Relaxed point defects in La2NiMnO6 (R-3)

Each is one defect in a periodic cell, named by the atoms that it adds and removes. Nearby atoms may have rearranged, and its site needn't be the most stable one. Unless it was free, the lattice is the bulk crystal's, which may come from another functional.

One O vacancy (La16Mn8Ni8O47, net moment 42 μB), relaxed in r2SCAN+U:
79
Lattice="-5.5208 3.1874 8.8185 -5.5208 -3.1874 -8.8185 0 0 26.4555" pbc="T T T"
O -4.111 -2.327 -3.052
O -5.918 -1.701 -1.179
Ni -5.54 -0.087 0.001
O -4.249 -1.205 1.103
O -7.121 -0.591 1.159
O -1.592 -0.579 1.171
La -5.577 -0.016 3.24
O -6.792 -2.137 3.307
O -8.595 -0.167 3.323
O -3.137 -0.106 3.274
Ni -8.29 1.52 4.426
Ni -2.809 1.464 4.44
O -1.235 0.48 5.23
O -6.792 0.517 5.348
O -5.144 -1.603 5.554
O -4.135 0.916 5.768
Mn -5.519 -0.072 6.624
O -6.896 -1.038 7.504
O -5.894 1.464 7.689
La -8.295 1.444 7.785
La -2.798 1.44 7.823
O -4.234 -0.652 7.895
O -9.789 -0.606 7.922
Ni -5.524 3.107 8.832
O -7.899 0.045 9.919
O -2.397 -0.017 9.949
O -4.241 1.962 9.934
La -5.516 -0.142 9.975
O -4.202 -2.277 10.124
Mn -8.279 1.532 11.025
Mn -2.746 1.51 11.03
O -5.901 -1.715 12.079
O -9.458 0.439 12.077
O -3.965 0.489 12.087
O -6.812 1.056 12.145
La -5.427 3.035 12.077
Ni -5.536 -0.089 13.245
O -4.276 -1.227 14.309
La -8.262 1.57 14.268
La -2.727 1.571 14.312
O -7.122 -0.571 14.398
O -1.574 -0.519 14.43
O -5.14 1.542 14.411
Mn -5.518 3.115 15.435
O -6.913 2.139 16.316
O -6.783 -2.117 16.535
O -8.664 -0.158 16.54
La -5.547 -0.003 16.488
La -0.049 -0.016 16.473
O -3.23 -0.072 16.65
Ni -8.294 1.494 17.662
Ni -2.78 1.551 17.665
La -2.753 -1.59 18.641
O -1.305 0.499 18.574
O -6.959 0.363 18.711
La -5.48 3.068 18.85
O -5.224 -1.697 18.913
O -4.112 1.021 19.025
Mn -5.527 -0.077 19.882
O -5.958 1.439 20.958
La -8.354 1.515 21.01
La -2.796 1.458 21.014
O -9.722 -0.661 21.077
O -4.33 -0.716 21.198
Ni -5.532 3.106 22.065
O -7.773 -0.073 22.866
O -2.399 0.01 23.161
O -4.237 1.988 23.165
La -5.476 -0.112 23.276
Mn -8.281 1.504 24.238
Mn -2.752 1.529 24.253
O -9.46 0.371 25.278
O -3.899 0.445 25.347
O -6.783 1.045 25.363
La -2.823 1.511 27.415
O -5.196 1.555 27.602
Mn -5.54 3.114 28.656
O -6.925 2.142 29.536
La -5.502 3.064 32.043
